Relaxed structures from a DFT study of these cases:
- an O vacancy with added Cl near the interface of orthorhombic Hf0.5Zr0.5O2(100) on amorphous SiO2
- an O vacancy near the interface of orthorhombic Hf0.5Zr0.5O2(100) on amorphous SiO2

They can include metastable forms and reference structures, such as a clean host or a free molecule. Learned potentials proposed many of the starting structures, and made any amorphous part.

A periodic cell (ClHf25O173Si37Zr25, charge -1), relaxed in r2SCAN:
261
Lattice="11.3069 0 0 0.0483 11.343 0 0 0 25.8547" pbc="T T T"
O 9.678 8.004 0.008
O 11.182 10.276 0.022
O 6.721 1.075 0.146
O 2.871 6.016 0.171
O 4.937 7.65 0.229
O 7.255 8.851 0.25
O 9.299 1.898 0.29
O 0.339 6.796 0.314
O 4.865 4.13 0.394
O 2.437 10.93 0.376
Zr 2.405 1.857 0.963
Zr 9.101 4.14 0.954
Hf 1.083 4.988 0.96
Hf 3.548 9.316 1.082
Zr 11.285 8.621 1.199
Zr 4.636 5.844 1.316
Zr 6.824 10.707 1.28
Hf 10.456 0.622 1.442
Hf 5.896 2.791 1.359
Hf 8.22 7.411 1.405
O 8.789 10.753 1.727
O 4.237 1.606 1.772
O 10.906 3.695 1.821
O 6.591 6.199 1.847
O 1.855 8.452 1.874
O 7.676 3.333 2.424
O 2.013 3.428 2.429
O 5.309 10.098 2.413
O 0.932 1.103 2.462
O 8.89 5.623 2.574
O 9.9 7.941 2.562
O 6.468 1.041 2.724
O 3.189 5.599 2.675
O 4.15 7.927 2.658
O 11.028 10.251 2.678
O 0.684 6.132 2.927
O 5.27 4.046 2.992
O 7.468 8.683 2.959
O 3.001 10.725 3.025
O 9.776 1.627 3.107
Zr 4.59 0.527 3.632
Zr 0.249 2.868 3.628
Zr 2.414 7.345 3.638
Zr 7.048 5.132 3.658
Zr 9.256 9.713 3.733
Hf 7.932 1.825 4.02
Hf 3.411 4.093 4.035
Hf 10.294 6.316 4.023
Hf 5.635 8.605 3.978
Hf 1.248 10.894 3.993
O 3.465 2 4.441
O 10.312 4.25 4.504
O 5.802 6.546 4.456
O 1.218 8.806 4.487
O 8.048 11.112 4.498
O 0.495 1.299 5.045
O 7.279 3.57 5.058
O 2.731 5.831 5.138
O 9.55 8.109 5.058
O 5.039 10.358 5.056
O 1.66 3.574 5.229
O 8.454 5.845 5.207
O 6.147 1.321 5.296
O 3.92 8.103 5.257
O 10.7 10.404 5.252
O 4.663 4.262 5.711
O 0.17 6.529 5.715
O 6.931 8.819 5.674
O 2.458 11.088 5.719
O 9.147 2.015 5.753
Zr 2.292 1.816 6.304
Zr 9.085 4.091 6.302
Zr 4.546 6.364 6.303
Zr 0.05 8.65 6.283
Zr 6.81 10.919 6.296
Hf 10.359 0.639 6.619
Hf 8.083 7.428 6.598
Hf 3.629 9.687 6.645
Hf 5.835 2.885 6.668
Hf 1.34 5.143 6.676
O 6.413 6.22 7.096
O 1.916 8.565 7.125
O 8.679 10.821 7.097
O 4.133 1.742 7.175
O 10.934 3.971 7.162
O 0.823 1.132 7.639
O 9.861 7.949 7.643
O 7.603 3.434 7.726
O 3.125 5.665 7.725
O 5.39 10.246 7.73
O 8.755 5.678 7.833
O 11.035 10.22 7.809
O 6.523 1.162 7.922
O 1.984 3.404 7.946
O 4.278 7.985 7.867
O 0.72 6.287 8.342
O 7.448 8.553 8.319
O 9.74 1.735 8.42
O 5.206 3.979 8.42
O 3.037 10.849 8.371
Zr 9.139 9.753 8.816
Zr 6.904 5.235 8.919
Zr 2.479 7.449 8.885
Zr 4.725 0.662 8.976
Zr 0.167 2.877 8.959
Hf 10.172 6.386 9.172
Hf 1.206 10.839 9.164
Hf 7.9 1.936 9.322
Hf 5.656 8.732 9.34
Hf 3.401 4.059 9.37
O 5.66 6.636 9.71
O 1.155 8.784 9.669
O 10.249 4.324 9.799
O 8.087 11.241 9.851
O 3.477 1.981 9.958
O 0.569 1.22 10.195
O 9.469 8.162 10.224
O 2.683 5.853 10.311
O 10.573 10.459 10.301
O 7.274 3.71 10.428
O 8.379 5.972 10.421
O 5.014 10.498 10.429
O 6.145 1.497 10.608
O 3.897 8.27 10.59
O 1.579 3.574 10.66
O 11.217 6.519 11.015
O 6.958 8.951 10.99
O 9.134 2.185 11.137
O 4.645 4.313 11.06
O 2.244 10.857 11.106
Zr 11.162 8.722 11.283
Zr 2.187 1.57 11.542
Zr 9.03 4.273 11.498
Zr 4.426 6.429 11.477
Zr 6.826 11.009 11.633
Hf 10.102 0.492 11.697
Hf 1.22 5.279 11.872
Hf 8.184 7.54 11.868
Hf 5.921 3.069 12.074
O 6.37 6.342 12.192
Hf 3.631 9.786 12.231
Cl 1.854 7.992 12.419
O 10.875 3.975 12.527
O 8.555 11.1 12.538
O 0.292 1.476 12.732
O 3.593 0.744 12.893
O 3.075 5.667 12.932
O 9.861 8.186 12.908
O 11.032 10.293 12.885
O 8.786 5.808 13.016
O 6.188 1.292 13.116
O 7.464 3.801 13.249
O 4.634 7.76 13.207
O 5.383 10.364 13.206
O 1.925 3.229 13.312
Si 0.3 2.9 13.471
O 4.536 3.292 13.586
Si 6.097 7.208 13.613
O 7.305 8.231 13.6
Si 4.945 0.508 13.806
O 0.84 5.742 13.865
Si 10.397 9.278 14.003
O 2.809 9.828 14.129
Si 7.821 5.144 14.161
Si 3.188 3.463 14.412
Si 2.325 6.034 14.404
O 6.476 5.978 14.652
O 0.373 8.751 14.825
O 11.063 2.744 14.94
O 9.279 9.628 15.129
O 2.562 7.395 15.235
Si 1.968 8.92 15.152
O 2.939 4.809 15.275
O 4.871 0.694 15.427
O 2.887 2.273 15.486
O 8.716 4.981 15.5
O 0.405 0.305 15.978
Si 11.096 1.771 16.229
Si 4.149 1.817 16.381
O 9.563 7.357 16.44
O 9.542 1.558 16.631
O 5.062 3.168 16.551
Si 9.282 8.953 16.618
Si 9.44 5.771 16.723
O 1.882 9.569 16.662
O 10.831 5.006 17.063
Si 0.63 10.486 17.124
O 7.513 3.08 17.307
O 0.568 2.617 17.368
O 7.861 9.162 17.436
O 10.536 9.669 17.385
Si 6.058 3.597 17.75
O 3.729 1.377 17.89
Si 8.708 2.173 17.865
Si 11.097 3.812 18.141
O 6.121 5.173 18.149
O 8.662 5.586 18.115
O 0.952 11.302 18.492
O 8.062 0.957 18.698
O 9.736 3.105 18.716
Si 7.129 8.927 18.897
Si 7.364 5.82 19.009
O 5.594 2.764 19.057
O 5.511 9.074 19.187
O 7.349 7.392 19.305
Si 4.294 1.851 19.355
O 0.669 4.336 19.361
O 1.307 6.909 19.698
O 7.844 9.961 19.916
Si 8.482 0.076 19.982
Si 0.36 10.955 19.957
O 10.113 11.287 20.028
O 0.568 9.375 20.09
O 4.76 0.542 20.152
O 3.323 2.661 20.39
O 7.489 5.069 20.427
Si 1.176 5.446 20.386
O 3.114 8.742 20.403
Si 1.578 8.244 20.581
Si 4.724 8.799 20.606
O 2.642 5.095 20.932
O 1.021 0.443 21.129
O 5.094 4.375 21.202
O 8.033 0.876 21.287
O 5.213 7.443 21.35
Si 3.587 3.906 21.436
Si 4.718 0.163 21.732
Si 6.598 4.621 21.697
O 0.192 5.544 21.671
O 5.097 9.937 21.704
O 1.109 7.949 22.108
O 7.235 3.254 22.251
O 3.285 0.419 22.371
Si 7.269 1.66 22.441
Si 1.712 0.662 22.561
O 5.78 1.05 22.564
O 6.514 5.771 22.838
Si 0.47 6.637 22.845
Si 5.473 7.019 22.901
O 3.398 3.669 23.031
O 1.412 2.148 23.132
O 4.093 6.67 23.65
O 10.413 6.8 23.686
O 1.236 10.938 23.671
O 8.118 1.413 23.796
O 6.169 8.222 23.754
O 1.628 6.206 23.866
Si 2.513 2.861 24.137
Si 2.836 6.95 24.677
O 3.302 1.735 24.963
O 2.668 8.484 25.152
Si 7.923 1.918 25.295
Si 10.188 6.462 25.277
Si 5.87 8.682 25.262
Si 1.134 11.112 25.264
O 1.867 3.6 25.479
O 10.68 4.814 25.522
O 7.428 3.421 25.635
O 5.196 10.109 25.635
O 0.582 1.238 25.779
O 8.634 5.916 25.807

A periodic cell (ClHf25O173Si37Zr25, charge -2, net moment 1 μB), relaxed in r2SCAN:
261
Lattice="11.3069 0 0 0.0483 11.343 0 0 0 25.8547" pbc="T T T"
O 11.194 10.254 0.036
O 2.877 5.989 0.139
O 9.683 7.985 0.051
O 6.74 1.019 0.18
O 4.939 7.609 0.211
O 7.27 8.803 0.245
O 9.312 1.877 0.26
O 0.36 6.8 0.3
O 4.856 4.083 0.362
O 2.452 10.911 0.375
Zr 9.115 4.118 0.911
Zr 2.4 1.854 0.967
Hf 1.089 4.997 0.979
Hf 3.558 9.289 1.061
Zr 11.265 8.602 1.226
Zr 4.627 5.789 1.297
Zr 6.838 10.624 1.318
Hf 10.461 0.631 1.445
Hf 5.899 2.769 1.363
Hf 8.202 7.347 1.462
O 8.816 10.777 1.732
O 4.229 1.595 1.771
O 10.942 3.641 1.781
O 6.583 6.162 1.788
O 1.86 8.443 1.855
O 7.669 3.315 2.419
O 2.025 3.417 2.439
O 5.248 10.101 2.394
O 0.938 1.099 2.464
O 9.002 5.526 2.485
O 3.141 5.599 2.639
O 9.876 7.952 2.605
O 6.461 1.019 2.749
O 4.153 7.909 2.651
O 11.033 10.254 2.687
O 5.235 4.07 2.946
O 0.659 6.145 2.918
O 7.426 8.851 2.887
O 2.984 10.731 3.045
O 9.776 1.632 3.112
Zr 4.576 0.523 3.623
Zr 0.24 2.877 3.62
Zr 7.088 5.181 3.617
Zr 2.403 7.347 3.619
Zr 9.251 9.745 3.725
Hf 7.921 1.85 4.02
Hf 3.416 4.102 4.014
Hf 10.246 6.331 4.019
Hf 5.63 8.601 3.969
Hf 1.241 10.907 3.996
O 3.468 2.009 4.441
O 10.32 4.245 4.508
O 5.77 6.564 4.478
O 1.21 8.81 4.481
O 8.067 11.138 4.526
O 0.494 1.311 5.045
O 5.049 10.362 5.046
O 7.281 3.583 5.08
O 2.728 5.841 5.119
O 9.528 8.136 5.072
O 1.663 3.585 5.232
O 6.152 1.327 5.315
O 8.493 5.834 5.25
O 3.905 8.121 5.253
O 10.702 10.414 5.262
O 4.652 4.274 5.709
O 0.16 6.545 5.704
O 6.936 8.834 5.658
O 2.453 11.103 5.726
O 9.154 2.026 5.758
Zr 2.3 1.837 6.295
Zr 9.087 4.088 6.307
Zr 4.551 6.374 6.274
Zr 0.056 8.655 6.272
Zr 6.825 10.93 6.292
Hf 10.369 0.654 6.619
Hf 8.084 7.443 6.59
Hf 3.638 9.705 6.628
Hf 5.852 2.914 6.651
Hf 1.343 5.165 6.662
O 6.402 6.231 7.107
O 1.921 8.559 7.104
O 8.677 10.842 7.122
O 4.132 1.757 7.154
O 10.933 4.001 7.171
O 0.824 1.171 7.633
O 9.863 7.97 7.643
O 7.61 3.454 7.739
O 3.119 5.691 7.707
O 5.395 10.27 7.706
O 11.063 10.237 7.805
O 6.507 1.202 7.938
O 1.979 3.435 7.932
O 8.734 5.708 7.856
O 4.27 8.018 7.878
O 0.716 6.305 8.347
O 7.452 8.564 8.313
O 9.746 1.75 8.425
O 5.214 3.99 8.419
O 3.042 10.845 8.36
Zr 9.187 9.753 8.827
Zr 6.9 5.247 8.931
Zr 2.478 7.475 8.881
Zr 4.717 0.686 8.973
Zr 0.178 2.903 8.968
Hf 10.16 6.416 9.176
Hf 1.225 10.882 9.183
Hf 7.91 1.937 9.326
Hf 5.672 8.756 9.332
Hf 3.399 4.073 9.368
O 5.674 6.66 9.715
O 1.218 8.826 9.656
O 10.243 4.343 9.798
O 3.473 2.011 9.87
O 8.087 11.249 9.853
O 0.575 1.261 10.184
O 9.399 8.167 10.234
O 2.704 5.891 10.306
O 10.586 10.492 10.297
O 7.281 3.711 10.424
O 8.371 5.968 10.432
O 5.037 10.519 10.394
O 6.133 1.507 10.609
O 1.555 3.637 10.62
O 3.915 8.289 10.591
O 11.22 6.532 11.005
O 6.936 8.963 11.02
O 9.138 2.198 11.149
O 4.661 4.359 11.053
O 2.285 10.855 11.086
Zr 11.154 8.723 11.27
Zr 9.03 4.281 11.499
Zr 4.435 6.462 11.491
Zr 2.217 1.617 11.582
Zr 6.837 11.021 11.635
Hf 10.13 0.508 11.712
Hf 1.228 5.306 11.864
Hf 8.183 7.552 11.883
Hf 5.884 3.074 12.069
O 6.375 6.356 12.208
Hf 3.616 9.812 12.227
Cl 1.858 8.009 12.416
O 10.883 4.001 12.524
O 8.557 11.129 12.535
O 0.297 1.503 12.754
O 3.594 0.731 12.931
O 3.077 5.68 12.933
O 9.846 8.191 12.922
O 11.017 10.325 12.904
O 8.788 5.802 13.023
O 6.185 1.301 13.125
O 7.455 3.799 13.243
O 4.633 7.747 13.243
O 5.392 10.363 13.199
O 1.932 3.27 13.323
Si 0.309 2.931 13.473
O 4.563 3.339 13.628
Si 6.102 7.209 13.636
O 7.304 8.235 13.633
Si 4.955 0.5 13.815
O 0.838 5.766 13.865
Si 10.397 9.285 13.997
O 2.807 9.838 14.136
Si 7.816 5.133 14.159
Si 3.197 3.493 14.42
Si 2.323 6.054 14.403
O 6.481 5.97 14.666
O 0.369 8.761 14.83
O 11.071 2.777 14.947
O 9.28 9.635 15.131
O 2.558 7.408 15.249
Si 1.963 8.931 15.153
O 2.934 4.835 15.287
O 4.878 0.692 15.439
O 2.893 2.291 15.485
O 8.719 4.972 15.499
O 0.399 0.318 15.975
Si 11.098 1.787 16.22
Si 4.15 1.821 16.377
O 9.565 7.356 16.441
O 9.543 1.574 16.624
O 5.064 3.17 16.559
Si 9.283 8.953 16.61
Si 9.439 5.768 16.717
O 1.876 9.584 16.666
O 10.831 5.009 17.071
Si 0.621 10.498 17.121
O 7.513 3.082 17.32
O 0.569 2.62 17.372
O 7.86 9.152 17.432
O 10.531 9.675 17.386
Si 6.056 3.594 17.759
O 3.723 1.383 17.887
Si 8.712 2.174 17.867
Si 11.098 3.812 18.145
O 8.658 5.583 18.11
O 6.116 5.171 18.155
O 0.934 11.319 18.491
O 8.073 0.951 18.695
O 9.738 3.103 18.722
Si 7.129 8.917 18.891
Si 7.365 5.814 19.009
O 5.592 2.757 19.062
O 5.51 9.059 19.175
O 7.355 7.385 19.31
Si 4.287 1.848 19.353
O 0.668 4.333 19.368
O 1.314 6.901 19.695
O 7.835 9.955 19.91
Si 8.477 0.067 19.982
Si 0.357 10.951 19.956
O 10.106 11.267 20.039
O 4.747 0.531 20.142
O 0.582 9.372 20.064
O 3.319 2.656 20.39
O 7.491 5.051 20.42
Si 1.174 5.444 20.394
O 3.12 8.729 20.399
Si 1.581 8.24 20.575
Si 4.729 8.786 20.6
O 2.637 5.086 20.941
O 1.007 0.432 21.137
O 5.092 4.365 21.205
O 8.019 0.863 21.285
O 5.227 7.431 21.337
Si 3.584 3.898 21.444
Si 4.707 0.151 21.722
Si 6.599 4.604 21.694
O 0.179 5.556 21.667
O 5.102 9.928 21.692
O 1.097 7.959 22.097
O 7.236 3.237 22.244
O 3.274 0.397 22.356
Si 7.258 1.644 22.444
Si 1.704 0.649 22.571
O 5.762 1.047 22.551
O 6.528 5.759 22.826
Si 0.465 6.647 22.846
Si 5.483 7.004 22.892
O 3.397 3.654 23.034
O 1.41 2.139 23.13
O 4.1 6.643 23.622
O 10.416 6.82 23.692
O 6.175 8.204 23.742
O 1.236 10.922 23.677
O 8.093 1.379 23.798
O 1.638 6.202 23.836
Si 2.51 2.849 24.146
Si 2.848 6.933 24.657
O 3.296 1.714 24.956
O 2.691 8.469 25.12
Si 7.912 1.871 25.308
Si 10.187 6.465 25.286
Si 5.887 8.642 25.263
Si 1.143 11.088 25.275
O 1.869 3.589 25.484
O 10.698 4.821 25.518
O 7.409 3.376 25.631
O 5.213 10.07 25.632
O 0.594 1.219 25.776
O 8.631 5.904 25.769

A periodic cell (ClHf25O173Si37Zr25, charge +1), relaxed in r2SCAN:
261
Lattice="11.3069 0 0 0.0483 11.343 0 0 0 25.8547" pbc="T T T"
O 9.674 7.997 0.002
O 11.176 10.28 0.031
O 6.72 1.072 0.157
O 2.865 6.009 0.174
O 4.936 7.649 0.226
O 9.295 1.892 0.3
O 0.325 6.779 0.324
O 7.252 8.841 0.254
O 4.858 4.112 0.409
O 2.436 10.918 0.377
Zr 2.416 1.847 0.947
Zr 9.101 4.128 0.942
Hf 1.078 4.967 0.921
Hf 3.543 9.285 1.035
Zr 11.281 8.614 1.183
Zr 4.635 5.838 1.297
Zr 6.819 10.697 1.266
Hf 10.459 0.615 1.434
Hf 5.905 2.78 1.359
Hf 8.221 7.404 1.397
O 8.787 10.741 1.741
O 4.242 1.599 1.785
O 10.907 3.695 1.827
O 6.587 6.196 1.857
O 1.849 8.453 1.882
O 7.681 3.331 2.434
O 2.021 3.425 2.439
O 5.313 10.102 2.415
O 0.928 1.101 2.468
O 8.889 5.617 2.585
O 9.9 7.937 2.559
O 6.48 1.035 2.74
O 3.213 5.601 2.685
O 4.152 7.932 2.657
O 11.032 10.242 2.687
O 0.696 6.135 2.947
O 5.279 4.029 3.014
O 7.47 8.673 2.973
O 9.779 1.622 3.117
O 3.001 10.739 3.056
Zr 4.59 0.524 3.617
Zr 0.255 2.865 3.611
Zr 7.048 5.125 3.647
Zr 2.409 7.341 3.614
Zr 9.253 9.711 3.714
Hf 7.94 1.825 4.014
Hf 3.417 4.091 4.025
Hf 10.298 6.312 4.01
Hf 5.633 8.604 3.962
Hf 1.246 10.895 3.986
O 3.478 1.995 4.472
O 10.318 4.247 4.518
O 5.806 6.543 4.475
O 1.229 8.803 4.512
O 8.061 11.109 4.523
O 0.499 1.298 5.049
O 7.284 3.567 5.069
O 2.737 5.83 5.143
O 9.555 8.104 5.058
O 5.045 10.355 5.057
O 1.666 3.571 5.243
O 8.453 5.84 5.221
O 6.151 1.315 5.328
O 3.926 8.102 5.274
O 10.692 10.398 5.267
O 4.664 4.266 5.731
O 0.161 6.527 5.736
O 6.937 8.826 5.687
O 2.448 11.088 5.749
O 9.153 2.024 5.768
Zr 2.305 1.817 6.292
Zr 9.098 4.094 6.291
Zr 4.559 6.363 6.284
Zr 0.056 8.643 6.267
Zr 6.819 10.912 6.277
Hf 10.374 0.65 6.599
Hf 8.1 7.432 6.582
Hf 3.641 9.693 6.629
Hf 5.849 2.896 6.663
Hf 1.356 5.149 6.663
O 6.411 6.237 7.119
O 8.665 10.855 7.14
O 4.126 1.746 7.217
O 10.941 3.982 7.178
O 1.912 8.573 7.157
O 0.824 1.145 7.631
O 9.862 7.967 7.648
O 7.614 3.447 7.731
O 3.135 5.681 7.728
O 5.395 10.262 7.724
O 8.759 5.694 7.846
O 11.031 10.227 7.815
O 4.269 8.003 7.886
O 6.517 1.182 7.965
O 1.99 3.412 7.961
O 7.479 8.573 8.335
O 9.766 1.741 8.44
O 5.226 3.968 8.439
O 0.74 6.284 8.362
O 3.057 10.829 8.408
Zr 9.149 9.777 8.817
Zr 6.916 5.247 8.926
Zr 2.493 7.458 8.887
Zr 4.747 0.667 8.983
Zr 0.173 2.9 8.958
Hf 1.21 10.859 9.138
Hf 10.187 6.408 9.168
Hf 7.922 1.961 9.324
Hf 5.669 8.741 9.335
Hf 3.415 4.08 9.369
O 5.676 6.649 9.712
O 1.171 8.796 9.69
O 10.28 4.35 9.812
O 8.165 11.273 9.906
O 3.519 1.992 10.022
O 0.627 1.234 10.165
O 9.537 8.185 10.226
O 2.714 5.864 10.301
O 10.623 10.457 10.302
O 7.308 3.725 10.42
O 8.392 5.995 10.414
O 5.067 10.509 10.401
O 6.175 1.5 10.607
O 3.899 8.274 10.573
O 1.6 3.572 10.665
O 11.231 6.527 11.028
O 6.992 8.97 10.982
O 9.15 2.208 11.15
O 4.67 4.335 11.06
O 2.232 10.857 11.13
Zr 11.195 8.747 11.307
Zr 2.198 1.561 11.541
Zr 9.048 4.301 11.511
Zr 4.44 6.444 11.492
Hf 10.067 0.488 11.685
Zr 6.838 11.018 11.654
Hf 1.225 5.278 11.883
Hf 8.195 7.553 11.875
Hf 5.928 3.073 12.079
O 6.38 6.371 12.188
Hf 3.626 9.792 12.288
Cl 1.876 7.974 12.418
O 10.885 3.972 12.528
O 8.559 11.108 12.575
O 0.289 1.466 12.682
O 3.602 0.721 12.888
O 3.092 5.661 12.924
O 9.888 8.174 12.896
O 11.029 10.276 12.876
O 8.785 5.81 13.016
O 6.198 1.29 13.111
O 7.46 3.815 13.235
O 4.644 7.779 13.205
O 5.398 10.367 13.203
O 1.926 3.187 13.304
Si 0.293 2.874 13.467
O 4.52 3.254 13.556
Si 6.11 7.227 13.621
O 7.32 8.248 13.592
Si 4.959 0.512 13.819
O 0.86 5.726 13.86
Si 10.404 9.263 14.02
O 2.81 9.812 14.14
Si 7.822 5.145 14.174
Si 3.189 3.421 14.419
Si 2.345 6.011 14.41
O 6.478 5.99 14.645
O 0.391 8.724 14.806
O 11.046 2.687 14.919
O 9.285 9.604 15.133
O 2.585 7.377 15.226
Si 1.974 8.896 15.176
O 2.951 4.776 15.263
O 4.883 0.682 15.429
O 2.893 2.232 15.481
O 8.715 4.969 15.499
O 0.402 0.27 15.977
Si 11.082 1.733 16.232
Si 4.152 1.797 16.399
O 9.566 7.336 16.427
O 5.054 3.155 16.546
O 9.53 1.521 16.627
Si 9.281 8.929 16.633
Si 9.444 5.753 16.733
O 1.886 9.544 16.671
O 10.833 4.979 17.049
Si 0.632 10.464 17.139
O 0.563 2.593 17.35
O 7.507 3.059 17.288
O 7.862 9.139 17.439
O 10.546 9.636 17.384
Si 6.059 3.582 17.749
O 3.73 1.35 17.897
Si 8.695 2.148 17.86
Si 11.093 3.785 18.134
O 6.128 5.157 18.143
O 8.667 5.569 18.12
O 0.961 11.279 18.499
O 8.041 0.943 18.698
O 9.73 3.081 18.701
Si 7.126 8.908 18.905
Si 7.366 5.802 19.015
O 5.591 2.748 19.051
O 5.507 9.053 19.184
O 7.351 7.373 19.31
Si 4.297 1.831 19.363
O 0.665 4.31 19.353
O 1.287 6.887 19.692
O 7.837 9.947 19.919
Si 8.476 0.061 19.979
Si 0.352 10.935 19.961
O 10.108 11.277 19.999
O 0.554 9.356 20.105
O 4.77 0.526 20.16
O 3.319 2.64 20.39
O 7.49 5.044 20.429
Si 1.166 5.423 20.379
O 3.104 8.717 20.385
Si 1.571 8.221 20.575
Si 4.712 8.775 20.598
O 2.632 5.077 20.929
O 1.007 0.428 21.133
O 5.09 4.362 21.191
O 8.045 0.861 21.291
O 5.202 7.418 21.344
Si 3.584 3.893 21.424
Si 4.718 0.136 21.736
Si 6.593 4.598 21.695
O 0.183 5.516 21.668
O 5.077 9.906 21.706
O 1.124 7.917 22.11
O 7.217 3.23 22.26
O 3.285 0.406 22.374
Si 7.268 1.636 22.439
Si 1.712 0.643 22.555
O 5.787 1.006 22.578
O 6.504 5.746 22.84
Si 0.465 6.612 22.834
Si 5.469 6.997 22.889
O 3.403 3.658 23.026
O 1.414 2.125 23.141
O 4.089 6.661 23.654
O 10.409 6.787 23.682
O 6.173 8.197 23.748
O 1.237 10.921 23.674
O 8.119 1.397 23.8
O 1.608 6.176 23.879
Si 2.521 2.846 24.121
Si 2.825 6.927 24.662
O 3.313 1.731 24.971
O 2.652 8.461 25.156
Si 5.876 8.67 25.245
Si 7.923 1.908 25.29
Si 10.182 6.452 25.265
Si 1.133 11.106 25.258
O 1.87 3.586 25.472
O 10.673 4.797 25.512
O 7.426 3.411 25.646
O 5.199 10.097 25.627
O 0.587 1.232 25.787
O 8.633 5.908 25.815
